Relaxed structures: Fm-3m CeO2(110) on R-3m Sr3V2O8(01-12)

2 cells of CeO2(110) on 1 of Sr3V2O8(01-12), with [001] along [2-1-10]; the film is strained by +2.9% and −2.9% in the plane and +0.5% along its normal. The learned potential PET-MAD placed the film on the substrate, for up to three pairs of terminations. DFT then relaxed up to 6 Å on each side of the interface, with the rest of the substrate held and the rest of the film rigid, and the same atoms of each slab alone.

The interface (20 Ce, 80 O, 15 Sr and 10 V atoms), relaxed in r2SCAN+rVV10:
125
Lattice="5.5787 0 0 0 7.4446 0 0 0 56" pbc="T T F"
O 2.36 3.59 7.593
Sr 0.087 2.87 8.239
O 2.171 6.241 8.362
V 2.671 4.713 8.819
O 4.346 4.606 9.367
O 4.302 1.287 9.633
O 1.396 1.446 9.752
Sr 0.252 6.611 9.945
O 1.559 4.33 10.11
V 2.868 1.159 10.566
O 2.737 7.092 11.345
Sr 0.032 2.867 11.589
O 2.99 2.358 11.789
O 5.512 5.378 12.13
Sr 2.805 4.876 12.376
O 0.037 0.682 12.604
V 0 6.603 13.33
O 1.395 3.368 13.989
O 4.183 3.368 13.989
Sr 2.789 1.174 14.149
O 1.395 6.424 14.309
O 4.183 6.424 14.309
V 0 3.189 14.968
O 0 1.658 15.703
Sr 2.789 4.953 15.908
O 0 4.414 16.168
O 2.789 0.024 16.486
Sr 0 6.93 16.746
O 2.789 2.78 16.951
V 2.789 1.248 17.686
O 1.394 5.458 18.344
O 4.185 5.458 18.344
Sr 0 3.264 18.505
O 1.394 1.07 18.665
O 4.185 1.07 18.665
V 2.789 5.28 19.324
O 2.789 3.748 20.059
Sr 0 7.043 20.264
O 2.789 6.504 20.523
O 0 2.114 20.842
Sr 2.789 1.576 21.101
O 0 4.87 21.307
V 0 3.339 22.041
O 1.395 0.104 22.7
O 4.183 0.104 22.7
Sr 2.789 5.354 22.86
O 1.395 3.16 23.021
O 4.183 3.16 23.021
V 0 7.37 23.68
O 5.566 5.849 24.411
Sr 2.753 1.654 24.526
O 0.097 1.154 24.877
O 2.594 4.201 25.254
Sr 5.555 3.679 25.565
O 2.93 6.914 25.634
V 2.752 5.427 26.441
O 3.833 2.075 26.725
Sr 5.287 7.432 27.051
O 4.228 5.154 27.273
O 1.317 5.418 27.385
O 1.138 2.101 27.563
V 2.785 1.931 28.053
O 3.199 0.412 28.752
O 3.17 3.259 29.061
Sr 0.145 4.168 29.145
O 1.606 5.244 30.998
O 4.366 5.292 30.998
O 1.656 1.61 31.121
Ce 3.009 7.196 31.124
O 4.36 1.603 31.199
Ce 2.991 3.434 31.337
Ce 0.207 1.567 32.966
Ce 0.211 5.327 32.965
O 1.621 7.141 32.978
O 4.38 7.13 32.997
O 1.584 3.465 33.091
O 4.41 3.486 33.085
O 1.61 1.567 34.959
O 4.398 1.574 34.953
Ce 3.002 3.45 35.011
O 1.607 5.323 34.969
O 4.401 5.321 34.979
Ce 3.002 7.164 34.971
Ce 0.213 1.586 36.898
O 1.611 3.446 36.899
O 4.392 3.447 36.898
Ce 0.213 5.308 36.898
O 1.611 7.168 36.899
O 4.392 7.169 36.898
O 1.603 1.586 38.826
O 4.4 1.584 38.826
Ce 3.002 3.447 38.825
O 1.603 5.308 38.826
O 4.4 5.307 38.826
Ce 3.002 7.169 38.825
Ce 0.213 1.586 40.753
O 1.611 3.446 40.753
O 4.392 3.447 40.753
Ce 0.213 5.308 40.753
O 1.611 7.168 40.753
O 4.392 7.169 40.753
O 1.603 1.586 42.68
O 4.4 1.584 42.68
Ce 3.002 3.447 42.68
O 1.603 5.308 42.68
O 4.4 5.307 42.68
Ce 3.002 7.169 42.68
Ce 0.213 1.589 44.558
O 1.612 3.445 44.609
O 4.397 3.446 44.609
Ce 0.213 5.311 44.558
O 1.612 7.168 44.609
O 4.397 7.168 44.609
O 1.589 1.584 46.531
O 4.395 1.584 46.536
O 1.589 5.306 46.531
O 4.395 5.307 46.536
Ce 2.998 3.448 46.645
Ce 2.998 7.17 46.645
Ce 0.211 1.591 48.296
Ce 0.211 5.313 48.296
O 1.529 3.444 48.438
O 4.481 3.448 48.444
O 1.529 7.166 48.438
O 4.481 7.171 48.444

The strained slab of Fm-3m CeO2(110) alone (20 Ce and 40 O atoms), relaxed in r2SCAN+rVV10:
60
Lattice="5.5787 0 0 0 7.4446 0 0 0 30.72" pbc="T T F"
O 1.71 1.581 6.697
O 4.339 1.581 6.697
O 1.71 5.304 6.697
O 4.338 5.303 6.697
Ce 3.024 3.442 6.847
Ce 3.025 7.165 6.847
Ce 0.235 1.581 8.511
Ce 0.235 5.304 8.511
O 1.638 3.443 8.611
O 4.413 3.443 8.61
O 1.638 7.165 8.611
O 4.413 7.165 8.61
O 1.629 1.582 10.538
O 4.422 1.582 10.537
O 1.629 5.304 10.538
O 4.422 5.304 10.537
Ce 3.026 3.442 10.569
Ce 3.026 7.164 10.569
Ce 0.238 1.582 12.47
O 1.637 3.442 12.47
O 4.417 3.443 12.47
Ce 0.238 5.304 12.47
O 1.637 7.165 12.47
O 4.417 7.166 12.47
O 1.628 1.582 14.397
O 4.426 1.581 14.398
Ce 3.027 3.443 14.397
O 1.628 5.304 14.397
O 4.426 5.303 14.398
Ce 3.027 7.166 14.397
Ce 0.238 1.582 16.324
O 1.637 3.442 16.325
O 4.417 3.443 16.324
Ce 0.238 5.304 16.324
O 1.637 7.165 16.325
O 4.417 7.166 16.324
O 1.628 1.582 18.252
O 4.426 1.581 18.252
Ce 3.027 3.443 18.251
O 1.628 5.304 18.252
O 4.426 5.303 18.252
Ce 3.027 7.166 18.251
Ce 0.238 1.586 20.13
Ce 0.238 5.308 20.13
O 1.637 3.442 20.181
O 4.422 3.443 20.18
O 1.637 7.164 20.181
O 4.422 7.165 20.18
O 1.614 1.58 22.103
O 4.42 1.581 22.108
O 1.614 5.303 22.103
O 4.42 5.303 22.108
Ce 3.024 3.445 22.216
Ce 3.024 7.167 22.216
Ce 0.236 1.587 23.868
Ce 0.236 5.31 23.868
O 1.555 3.44 24.01
O 4.507 3.445 24.015
O 1.555 7.162 24.01
O 4.507 7.167 24.015
